Relaxed structures from a DFT study of Si3N4 (P63/m); β-Si3N4-type structure, in shear on (0001) along [-12-10]

They can include metastable forms, forms that only their symmetry keeps from distorting, and reference structures, such as a clean host or a free molecule. Many lattices were held, and may come from another functional.

The crystal (Si3N4), relaxed in r2SCAN with its shear strain held at 1.4% and its other strains free:
{"group": "P-1", "cell": {"a": 2.904, "b": 7.603, "c": 7.604, "alpha": 60.01, "beta": 89.6, "gamma": 89.2}, "sites": [["N", "2i", 0.2458, 0.299, 0.0312], ["N", "2i", 0.2491, 0.6696, 0.2991], ["N", "2i", 0.25, 0.6667, 0.6667], ["N", "2i", 0.2551, 0.0313, 0.6697], ["Si", "2i", 0.2474, 0.4061, 0.7694], ["Si", "2i", 0.2481, 0.8246, 0.4061], ["Si", "2i", 0.2544, 0.7694, 0.8246]]}

The crystal (Si3N4), relaxed in r2SCAN with its shear strain held at 3.5% and its other strains free:
{"group": "P-1", "cell": {"a": 2.905, "b": 7.602, "c": 7.604, "alpha": 60.03, "beta": 89.0, "gamma": 87.99}, "sites": [["N", "2i", 0.2394, 0.2988, 0.031], ["N", "2i", 0.2479, 0.6694, 0.2994], ["N", "2i", 0.2499, 0.6668, 0.6668], ["N", "2i", 0.2628, 0.0313, 0.6697], ["Si", "2i", 0.2435, 0.4062, 0.7692], ["Si", "2i", 0.2452, 0.8245, 0.4062], ["Si", "2i", 0.2613, 0.7695, 0.8247]]}

The crystal (Si3N4), relaxed in r2SCAN with its shear strain held at 7% and its other strains free:
{"group": "P-1", "cell": {"a": 2.905, "b": 7.594, "c": 7.606, "alpha": 60.13, "beta": 88.01, "gamma": 85.99}, "sites": [["N", "2i", 0.2287, 0.2981, 0.0302], ["N", "2i", 0.2461, 0.6686, 0.3005], ["N", "2i", 0.2492, 0.6675, 0.6674], ["N", "2i", 0.276, 0.0314, 0.6695], ["Si", "2i", 0.2367, 0.4069, 0.7687], ["Si", "2i", 0.2401, 0.8243, 0.4069], ["Si", "2i", 0.2726, 0.77, 0.8253]]}

The crystal (Si3N4), relaxed in r2SCAN with its shear strain held at 10.5% and its other strains free:
{"group": "P-1", "cell": {"a": 2.906, "b": 7.584, "c": 7.61, "alpha": 60.29, "beta": 87.03, "gamma": 83.98}, "sites": [["N", "2i", 0.2177, 0.2969, 0.029], ["N", "2i", 0.2443, 0.6671, 0.3024], ["N", "2i", 0.2478, 0.6685, 0.6682], ["N", "2i", 0.2896, 0.0314, 0.6692], ["Si", "2i", 0.2298, 0.4079, 0.7679], ["Si", "2i", 0.2346, 0.824, 0.4079], ["Si", "2i", 0.2841, 0.7708, 0.826]]}

The crystal (Si3N4), relaxed in r2SCAN with its shear strain held at 14% and its other strains free:
{"group": "P-1", "cell": {"a": 2.908, "b": 7.568, "c": 7.618, "alpha": 60.45, "beta": 86.05, "gamma": 81.96}, "sites": [["N", "2i", 0.2065, 0.2958, 0.0274], ["N", "2i", 0.2431, 0.6655, 0.3044], ["N", "2i", 0.2446, 0.6701, 0.669], ["N", "2i", 0.3044, 0.0312, 0.669], ["Si", "2i", 0.2224, 0.4091, 0.767], ["Si", "2i", 0.2283, 0.8239, 0.4089], ["Si", "2i", 0.296, 0.7713, 0.827]]}

The crystal (Si3N4), relaxed in r2SCAN with its shear strain held at 17.5% and its other strains free:
{"group": "P-1", "cell": {"a": 2.909, "b": 7.548, "c": 7.629, "alpha": 60.65, "beta": 85.08, "gamma": 79.94}, "sites": [["N", "2i", 0.1949, 0.2947, 0.0252], ["N", "2i", 0.2393, 0.6722, 0.67], ["N", "2i", 0.2425, 0.6636, 0.3068], ["N", "2i", 0.3206, 0.0308, 0.6688], ["Si", "2i", 0.2145, 0.4106, 0.7658], ["Si", "2i", 0.2206, 0.8239, 0.4102], ["Si", "2i", 0.3084, 0.7718, 0.8282]]}

The crystal (Si3N4), relaxed in r2SCAN with its shear strain held at 21% and its other strains free:
{"group": "P-1", "cell": {"a": 2.912, "b": 7.474, "c": 7.644, "alpha": 116.72, "beta": 95.9, "gamma": 100.3}, "sites": [["N", "2i", 0.0928, 0.3253, 0.6711], ["N", "2i", 0.0965, 0.3383, 0.3092], ["N", "2i", 0.3678, 0.0303, 0.3315], ["N", "2i", 0.4761, 0.2934, 0.977], ["Si", "2i", 0.036, 0.8238, 0.5883], ["Si", "2i", 0.0943, 0.7724, 0.1706], ["Si", "2i", 0.3814, 0.588, 0.7649]]}

The crystal (Si3N4), relaxed in r2SCAN with its shear strain held at 24.5% and its other strains free:
{"group": "P-1", "cell": {"a": 2.916, "b": 7.342, "c": 7.667, "alpha": 116.48, "beta": 96.93, "gamma": 98.53}, "sites": [["N", "2i", 0.0979, 0.3224, 0.6724], ["N", "2i", 0.0989, 0.34, 0.3113], ["N", "2i", 0.3846, 0.0296, 0.3321], ["N", "2i", 0.4612, 0.2922, 0.9793], ["Si", "2i", 0.027, 0.824, 0.5866], ["Si", "2i", 0.1099, 0.7725, 0.1695], ["Si", "2i", 0.3881, 0.5868, 0.7641]]}

The crystal (Si3N4), relaxed in r2SCAN with its shear strain held at 28% and its other strains free:
{"group": "P-1", "cell": {"a": 2.923, "b": 7.208, "c": 7.699, "alpha": 116.31, "beta": 98.01, "gamma": 96.77}, "sites": [["N", "2i", 0.0995, 0.341, 0.3129], ["N", "2i", 0.106, 0.3195, 0.6737], ["N", "2i", 0.4021, 0.0289, 0.3332], ["N", "2i", 0.4436, 0.2909, 0.9813], ["Si", "2i", 0.017, 0.8242, 0.585], ["Si", "2i", 0.1285, 0.7719, 0.169], ["Si", "2i", 0.3965, 0.5864, 0.7639]]}

The crystal (Si3N4), relaxed in r2SCAN with its shear strain held at 29.32% and its other strains free:
{"group": "P-1", "cell": {"a": 2.925, "b": 7.156, "c": 7.702, "alpha": 116.46, "beta": 97.62, "gamma": 96.09}, "sites": [["N", "2i", 0.0764, 0.695, 0.6663], ["N", "2i", 0.2138, 0.9719, 0.3133], ["N", "2i", 0.4381, 0.6441, 0.3258], ["N", "2i", 0.4517, 0.3084, 0.0181], ["Si", "2i", 0.0295, 0.3984, 0.1693], ["Si", "2i", 0.3634, 0.1774, 0.7641], ["Si", "2i", 0.427, 0.2398, 0.4154]]}

The crystal (Si3N4), relaxed in r2SCAN with its shear strain held at 28.88% and its other strains free:
{"group": "P-1", "cell": {"a": 2.921, "b": 7.169, "c": 7.704, "alpha": 116.56, "beta": 97.35, "gamma": 96.29}, "sites": [["N", "2i", 0.077, 0.6955, 0.6666], ["N", "2i", 0.2133, 0.9714, 0.3134], ["N", "2i", 0.4422, 0.6439, 0.326], ["N", "2i", 0.4521, 0.3087, 0.0182], ["Si", "2i", 0.0288, 0.3993, 0.1699], ["Si", "2i", 0.3639, 0.1775, 0.7644], ["Si", "2i", 0.4251, 0.2394, 0.415]]}

The crystal (Si3N4), relaxed in PBEsol with its shear strain held at 1.4% and its other strains free:
{"group": "P-1", "cell": {"a": 2.911, "b": 7.628, "c": 7.629, "alpha": 60.01, "beta": 89.59, "gamma": 89.2}, "sites": [["N", "2i", 0.2456, 0.3004, 0.0295], ["N", "2i", 0.2493, 0.6699, 0.3005], ["N", "2i", 0.25, 0.6667, 0.6667], ["N", "2i", 0.2552, 0.0296, 0.67], ["Si", "2i", 0.2472, 0.4064, 0.7675], ["Si", "2i", 0.2481, 0.8261, 0.4064], ["Si", "2i", 0.2547, 0.7676, 0.8261]]}

The crystal (Si3N4), relaxed in PBEsol with its shear strain held at 3.5% and its other strains free:
{"group": "P-1", "cell": {"a": 2.911, "b": 7.627, "c": 7.629, "alpha": 60.03, "beta": 89.0, "gamma": 87.99}, "sites": [["N", "2i", 0.239, 0.3002, 0.0293], ["N", "2i", 0.2481, 0.6697, 0.3008], ["N", "2i", 0.2499, 0.6669, 0.6668], ["N", "2i", 0.2631, 0.0296, 0.6699], ["Si", "2i", 0.2431, 0.4066, 0.7674], ["Si", "2i", 0.2452, 0.826, 0.4066], ["Si", "2i", 0.2617, 0.7677, 0.8262]]}

The crystal (Si3N4), relaxed in PBEsol with its shear strain held at 7% and its other strains free:
{"group": "P-1", "cell": {"a": 2.912, "b": 7.621, "c": 7.631, "alpha": 60.14, "beta": 88.01, "gamma": 85.99}, "sites": [["N", "2i", 0.2279, 0.2993, 0.0286], ["N", "2i", 0.2462, 0.6687, 0.302], ["N", "2i", 0.2492, 0.6675, 0.6674], ["N", "2i", 0.2765, 0.0297, 0.6698], ["Si", "2i", 0.2361, 0.4073, 0.7668], ["Si", "2i", 0.24, 0.8258, 0.4072], ["Si", "2i", 0.2734, 0.7683, 0.8267]]}

The crystal (Si3N4), relaxed in PBEsol with its shear strain held at 10.5% and its other strains free:
{"group": "P-1", "cell": {"a": 2.912, "b": 7.61, "c": 7.634, "alpha": 60.29, "beta": 87.03, "gamma": 83.97}, "sites": [["N", "2i", 0.2165, 0.2981, 0.0273], ["N", "2i", 0.2448, 0.6671, 0.304], ["N", "2i", 0.2475, 0.6687, 0.6683], ["N", "2i", 0.2906, 0.0298, 0.6696], ["Si", "2i", 0.2286, 0.4085, 0.7659], ["Si", "2i", 0.2344, 0.8255, 0.4082], ["Si", "2i", 0.2854, 0.769, 0.8275]]}

The crystal (Si3N4), relaxed in PBEsol with its shear strain held at 14% and its other strains free:
{"group": "P-1", "cell": {"a": 2.913, "b": 7.596, "c": 7.641, "alpha": 60.45, "beta": 86.04, "gamma": 81.96}, "sites": [["N", "2i", 0.2045, 0.2969, 0.0256], ["N", "2i", 0.2438, 0.6653, 0.3062], ["N", "2i", 0.2442, 0.6703, 0.6692], ["N", "2i", 0.3058, 0.0296, 0.6696], ["Si", "2i", 0.2207, 0.4099, 0.7649], ["Si", "2i", 0.2277, 0.8253, 0.4092], ["Si", "2i", 0.2982, 0.7696, 0.8285]]}

The crystal (Si3N4), relaxed in PBEsol with its shear strain held at 17.5% and its other strains free:
{"group": "P-1", "cell": {"a": 2.913, "b": 7.577, "c": 7.651, "alpha": 60.65, "beta": 85.06, "gamma": 79.93}, "sites": [["N", "2i", 0.192, 0.2958, 0.0236], ["N", "2i", 0.2389, 0.6726, 0.6701], ["N", "2i", 0.2428, 0.6632, 0.3087], ["N", "2i", 0.3223, 0.0293, 0.6695], ["Si", "2i", 0.2126, 0.4117, 0.7638], ["Si", "2i", 0.2201, 0.8252, 0.4103], ["Si", "2i", 0.3117, 0.7702, 0.8296]]}

The crystal (Si3N4), relaxed in PBEsol with its shear strain held at 21% and its other strains free:
{"group": "P-1", "cell": {"a": 2.914, "b": 7.502, "c": 7.667, "alpha": 116.74, "beta": 95.98, "gamma": 100.21}, "sites": [["N", "2i", 0.0931, 0.3247, 0.6711], ["N", "2i", 0.0968, 0.3388, 0.3111], ["N", "2i", 0.3687, 0.0286, 0.3306], ["N", "2i", 0.473, 0.2948, 0.9788], ["Si", "2i", 0.0363, 0.8254, 0.5884], ["Si", "2i", 0.0976, 0.7703, 0.1693], ["Si", "2i", 0.3825, 0.5867, 0.7627]]}

The crystal (Si3N4), relaxed in PBEsol with its shear strain held at 24.5% and its other strains free:
{"group": "P-1", "cell": {"a": 2.916, "b": 7.372, "c": 7.691, "alpha": 116.5, "beta": 97.07, "gamma": 98.4}, "sites": [["N", "2i", 0.0986, 0.3407, 0.3134], ["N", "2i", 0.1004, 0.3216, 0.6723], ["N", "2i", 0.3869, 0.0278, 0.331], ["N", "2i", 0.456, 0.2938, 0.981], ["Si", "2i", 0.026, 0.8256, 0.587], ["Si", "2i", 0.1158, 0.7699, 0.1685], ["Si", "2i", 0.3907, 0.5855, 0.762]]}

The crystal (Si3N4), relaxed in PBEsol with its shear strain held at 27.12% and its other strains free:
{"group": "P-1", "cell": {"a": 2.915, "b": 7.272, "c": 7.72, "alpha": 116.86, "beta": 96.95, "gamma": 96.98}, "sites": [["N", "2i", 0.0726, 0.6956, 0.6683], ["N", "2i", 0.215, 0.9725, 0.3144], ["N", "2i", 0.4408, 0.6457, 0.3269], ["N", "2i", 0.4538, 0.3108, 0.0178], ["Si", "2i", 0.0304, 0.4014, 0.1694], ["Si", "2i", 0.3636, 0.177, 0.7625], ["Si", "2i", 0.4276, 0.2395, 0.4135]]}

The crystal (Si3N4), relaxed in PBEsol with its shear strain held at 26.69% and its other strains free:
{"group": "P-1", "cell": {"a": 2.914, "b": 7.284, "c": 7.719, "alpha": 116.29, "beta": 98.07, "gamma": 97.22}, "sites": [["N", "2i", 0.1002, 0.3425, 0.3147], ["N", "2i", 0.115, 0.3186, 0.6731], ["N", "2i", 0.4028, 0.0276, 0.3315], ["N", "2i", 0.4388, 0.2928, 0.9821], ["Si", "2i", 0.0144, 0.8258, 0.5866], ["Si", "2i", 0.1366, 0.7684, 0.1694], ["Si", "2i", 0.3975, 0.5854, 0.7625]]}

The crystal (Si3N4), relaxed in PBEsol with its shear strain held at 26.25% and its other strains free:
{"group": "P-1", "cell": {"a": 2.916, "b": 7.304, "c": 7.71, "alpha": 116.37, "beta": 97.77, "gamma": 97.46}, "sites": [["N", "2i", 0.0997, 0.3419, 0.3144], ["N", "2i", 0.1093, 0.3194, 0.6729], ["N", "2i", 0.3986, 0.0275, 0.3314], ["N", "2i", 0.4436, 0.2931, 0.982], ["Si", "2i", 0.0181, 0.8258, 0.5866], ["Si", "2i", 0.1304, 0.7689, 0.1689], ["Si", "2i", 0.3957, 0.5852, 0.7621]]}

The crystal (Si3N4), relaxed in RPBE with its shear strain held at 1.4% and its other strains free:
{"group": "P-1", "cell": {"a": 2.938, "b": 7.696, "c": 7.696, "alpha": 60.0, "beta": 89.2, "gamma": 89.61}, "sites": [["N", "2i", 0.2457, 0.0314, 0.2985], ["N", "2i", 0.2492, 0.2986, 0.67], ["N", "2i", 0.25, 0.6667, 0.6667], ["N", "2i", 0.2551, 0.6701, 0.0314], ["Si", "2i", 0.2474, 0.7695, 0.406], ["Si", "2i", 0.2481, 0.4061, 0.8244], ["Si", "2i", 0.2545, 0.8244, 0.7696]]}

The crystal (Si3N4), relaxed in RPBE with its shear strain held at 3.5% and its other strains free:
{"group": "P-1", "cell": {"a": 2.938, "b": 7.695, "c": 7.697, "alpha": 60.03, "beta": 88.99, "gamma": 87.99}, "sites": [["N", "2i", 0.2394, 0.2983, 0.0312], ["N", "2i", 0.248, 0.6698, 0.2989], ["N", "2i", 0.2499, 0.6668, 0.6668], ["N", "2i", 0.2627, 0.0314, 0.67], ["Si", "2i", 0.2434, 0.4062, 0.7694], ["Si", "2i", 0.2452, 0.8244, 0.4062], ["Si", "2i", 0.2613, 0.7697, 0.8246]]}

The crystal (Si3N4), relaxed in RPBE with its shear strain held at 7% and its other strains free:
{"group": "P-1", "cell": {"a": 2.939, "b": 7.688, "c": 7.699, "alpha": 60.13, "beta": 88.01, "gamma": 85.99}, "sites": [["N", "2i", 0.2287, 0.2975, 0.0305], ["N", "2i", 0.2462, 0.669, 0.2999], ["N", "2i", 0.2492, 0.6674, 0.6673], ["N", "2i", 0.2758, 0.0315, 0.6699], ["Si", "2i", 0.2368, 0.4068, 0.769], ["Si", "2i", 0.2402, 0.8242, 0.4068], ["Si", "2i", 0.2726, 0.7702, 0.825]]}

The crystal (Si3N4), relaxed in RPBE with its shear strain held at 10.5% and its other strains free:
{"group": "P-1", "cell": {"a": 2.94, "b": 7.677, "c": 7.704, "alpha": 60.26, "beta": 87.03, "gamma": 83.98}, "sites": [["N", "2i", 0.2177, 0.2965, 0.0293], ["N", "2i", 0.2447, 0.6677, 0.3015], ["N", "2i", 0.2476, 0.6685, 0.668], ["N", "2i", 0.2894, 0.0315, 0.6696], ["Si", "2i", 0.2298, 0.4078, 0.7682], ["Si", "2i", 0.2347, 0.8239, 0.4077], ["Si", "2i", 0.2841, 0.7708, 0.8257]]}

The crystal (Si3N4), relaxed in RPBE with its shear strain held at 14% and its other strains free:
{"group": "P-1", "cell": {"a": 2.941, "b": 7.662, "c": 7.711, "alpha": 60.43, "beta": 86.05, "gamma": 81.96}, "sites": [["N", "2i", 0.2064, 0.2954, 0.0277], ["N", "2i", 0.2437, 0.6661, 0.3035], ["N", "2i", 0.2445, 0.6701, 0.6689], ["N", "2i", 0.304, 0.0314, 0.6694], ["Si", "2i", 0.2222, 0.409, 0.7673], ["Si", "2i", 0.2283, 0.8238, 0.4088], ["Si", "2i", 0.2961, 0.7714, 0.8267]]}

The crystal (Si3N4), relaxed in RPBE with its shear strain held at 17.5% and its other strains free:
{"group": "P-1", "cell": {"a": 2.943, "b": 7.641, "c": 7.722, "alpha": 60.64, "beta": 85.08, "gamma": 79.94}, "sites": [["N", "2i", 0.1945, 0.294, 0.0256], ["N", "2i", 0.2401, 0.6722, 0.6699], ["N", "2i", 0.2425, 0.6642, 0.3058], ["N", "2i", 0.3195, 0.0311, 0.6692], ["Si", "2i", 0.2147, 0.4106, 0.7662], ["Si", "2i", 0.2213, 0.8236, 0.41], ["Si", "2i", 0.3089, 0.772, 0.8279]]}

The crystal (Si3N4), relaxed in RPBE with its shear strain held at 21% and its other strains free:
{"group": "P-1", "cell": {"a": 2.946, "b": 7.565, "c": 7.739, "alpha": 116.75, "beta": 95.93, "gamma": 100.29}, "sites": [["N", "2i", 0.0917, 0.3251, 0.6708], ["N", "2i", 0.0955, 0.3374, 0.3078], ["N", "2i", 0.3668, 0.0304, 0.331], ["N", "2i", 0.4745, 0.2931, 0.9766], ["Si", "2i", 0.0368, 0.8239, 0.5887], ["Si", "2i", 0.0957, 0.7722, 0.1709], ["Si", "2i", 0.3813, 0.5879, 0.7653]]}

The crystal (Si3N4), relaxed in RPBE with its shear strain held at 24.5% and its other strains free:
{"group": "P-1", "cell": {"a": 2.949, "b": 7.435, "c": 7.764, "alpha": 116.53, "beta": 96.99, "gamma": 98.49}, "sites": [["N", "2i", 0.0967, 0.3391, 0.3101], ["N", "2i", 0.0989, 0.3223, 0.6719], ["N", "2i", 0.3843, 0.0296, 0.3316], ["N", "2i", 0.4589, 0.2919, 0.9788], ["Si", "2i", 0.0271, 0.8241, 0.5873], ["Si", "2i", 0.112, 0.7719, 0.1701], ["Si", "2i", 0.3898, 0.5869, 0.7647]]}

The crystal (Si3N4), relaxed in RPBE with its shear strain held at 28% and its other strains free:
{"group": "P-1", "cell": {"a": 2.949, "b": 7.293, "c": 7.795, "alpha": 116.71, "beta": 96.98, "gamma": 96.64}, "sites": [["N", "2i", 0.0759, 0.6969, 0.6677], ["N", "2i", 0.2138, 0.9704, 0.3119], ["N", "2i", 0.4476, 0.6447, 0.3271], ["N", "2i", 0.4521, 0.3098, 0.0194], ["Si", "2i", 0.0279, 0.4015, 0.1712], ["Si", "2i", 0.3643, 0.1786, 0.7654], ["Si", "2i", 0.4234, 0.2379, 0.4135]]}

The crystal (Si3N4), relaxed in RPBE with its shear strain held at 26.25% and its other strains free:
{"group": "P-1", "cell": {"a": 2.95, "b": 7.366, "c": 7.781, "alpha": 116.4, "beta": 97.6, "gamma": 97.58}, "sites": [["N", "2i", 0.0971, 0.34, 0.311], ["N", "2i", 0.1054, 0.3204, 0.6724], ["N", "2i", 0.3944, 0.0292, 0.3319], ["N", "2i", 0.4485, 0.2913, 0.9798], ["Si", "2i", 0.0208, 0.8243, 0.5868], ["Si", "2i", 0.1239, 0.7712, 0.1702], ["Si", "2i", 0.3947, 0.5865, 0.7647]]}
